Relaxed crystal structures

LiAgInF5 (C2/c), relaxed in r2SCAN+rVV10:
{"group": "C2/c", "cell": {"a": 6.612, "b": 9.384, "c": 7.63, "beta": 110.99}, "sites": [["Li", "4e", 0, 0.3153, 0.25], ["Ag", "4e", 0, 0.646, 0.25], ["In", "4a", 0, 0, 0], ["F", "4e", 0, 0.9085, 0.25], ["F", "8f", 0.1217, 0.192, 0.1272], ["F", "8f", 0.1842, 0.4333, 0.4334]]}

LiInSnSe4 (I-4), relaxed in r2SCAN+rVV10:
{"group": "I-4", "cell": {"a": 5.928, "c": 11.104}, "sites": [["Li", "2a", 0, 0, 0], ["In", "2b", 0, 0, 0.5], ["Sn", "2c", 0, 0.5, 0.25], ["Se", "8g", 0.2348, 0.2576, 0.8663]]}

Li2In2SiS6 (Cc), relaxed in r2SCAN+rVV10:
{"group": "Cc", "cell": {"a": 12.091, "b": 6.994, "c": 12.078, "beta": 110.24}, "sites": [["Li", "4a", 0, 0.1019, 0], ["Li", "4a", 0.2091, 0.2963, 0.6609], ["In", "4a", 0.0241, 0.3996, 0.3107], ["In", "4a", 0.3439, 0.0713, 0.0057], ["Si", "4a", 0.2756, 0.2343, 0.2492], ["S", "4a", 0.0179, 0.2527, 0.4942], ["S", "4a", 0.1999, 0.2623, 0.0638], ["S", "4a", 0.2061, 0.0143, 0.7993], ["S", "4a", 0.2295, 0.4793, 0.327], ["S", "4a", 0.3956, 0.2324, 0.6192], ["S", "4a", 0.461, 0.2444, 0.3035]]}

LiMgInO3 (Imm2), relaxed in r2SCAN+rVV10:
{"group": "Imm2", "cell": {"a": 3.086, "b": 4.255, "c": 9.242}, "sites": [["Li", "2a", 0, 0, 0], ["Mg", "2a", 0, 0, 0.348], ["In", "2a", 0, 0, 0.6728], ["O", "2b", 0, 0.5, 0.0057], ["O", "2b", 0, 0.5, 0.3404], ["O", "2b", 0, 0.5, 0.6927]]}

LiIn2S3Br (R-3m), relaxed in r2SCAN+rVV10:
{"group": "R-3m", "cell": {"a": 7.713, "c": 18.528}, "sites": [["Li", "6c", 0, 0, 0.4033], ["In", "3a", 0, 0, 0], ["In", "9d", 0.5, 0, 0.5], ["S", "18h", 0.1534, 0.8466, 0.0901], ["Br", "6c", 0, 0, 0.2643]]}

LiIn2S3Br (Ima2), relaxed in r2SCAN+rVV10:
{"group": "Ima2", "cell": {"a": 7.83, "b": 10.732, "c": 7.631}, "sites": [["Li", "4b", 0.25, 0.1576, 0.97], ["In", "4a", 0, 0, 0.5252], ["In", "4b", 0.25, 0.7396, 0.2423], ["S", "8c", 0.9762, 0.2664, -0.0127], ["S", "4b", 0.25, 1.0023, 0.7393], ["Br", "4b", 0.25, 0.0097, 0.2321]]}

Li2In2SiSe6 (Cc), relaxed in r2SCAN+rVV10:
{"group": "Cc", "cell": {"a": 12.68, "b": 7.358, "c": 12.628, "beta": 109.92}, "sites": [["Li", "4a", 0, 0.1021, 0], ["Li", "4a", 0.2087, 0.3024, 0.6619], ["In", "4a", 0.021, 0.4034, 0.3108], ["In", "4a", 0.343, 0.0681, 0.0076], ["Si", "4a", 0.2742, 0.233, 0.2506], ["Se", "4a", 0.0167, 0.2537, 0.4958], ["Se", "4a", 0.1976, 0.2651, 0.0619], ["Se", "4a", 0.2035, 0.0197, 0.801], ["Se", "4a", 0.2291, 0.4804, 0.3331], ["Se", "4a", 0.3947, 0.2363, 0.6203], ["Se", "4a", 0.4627, 0.2491, 0.3017]]}
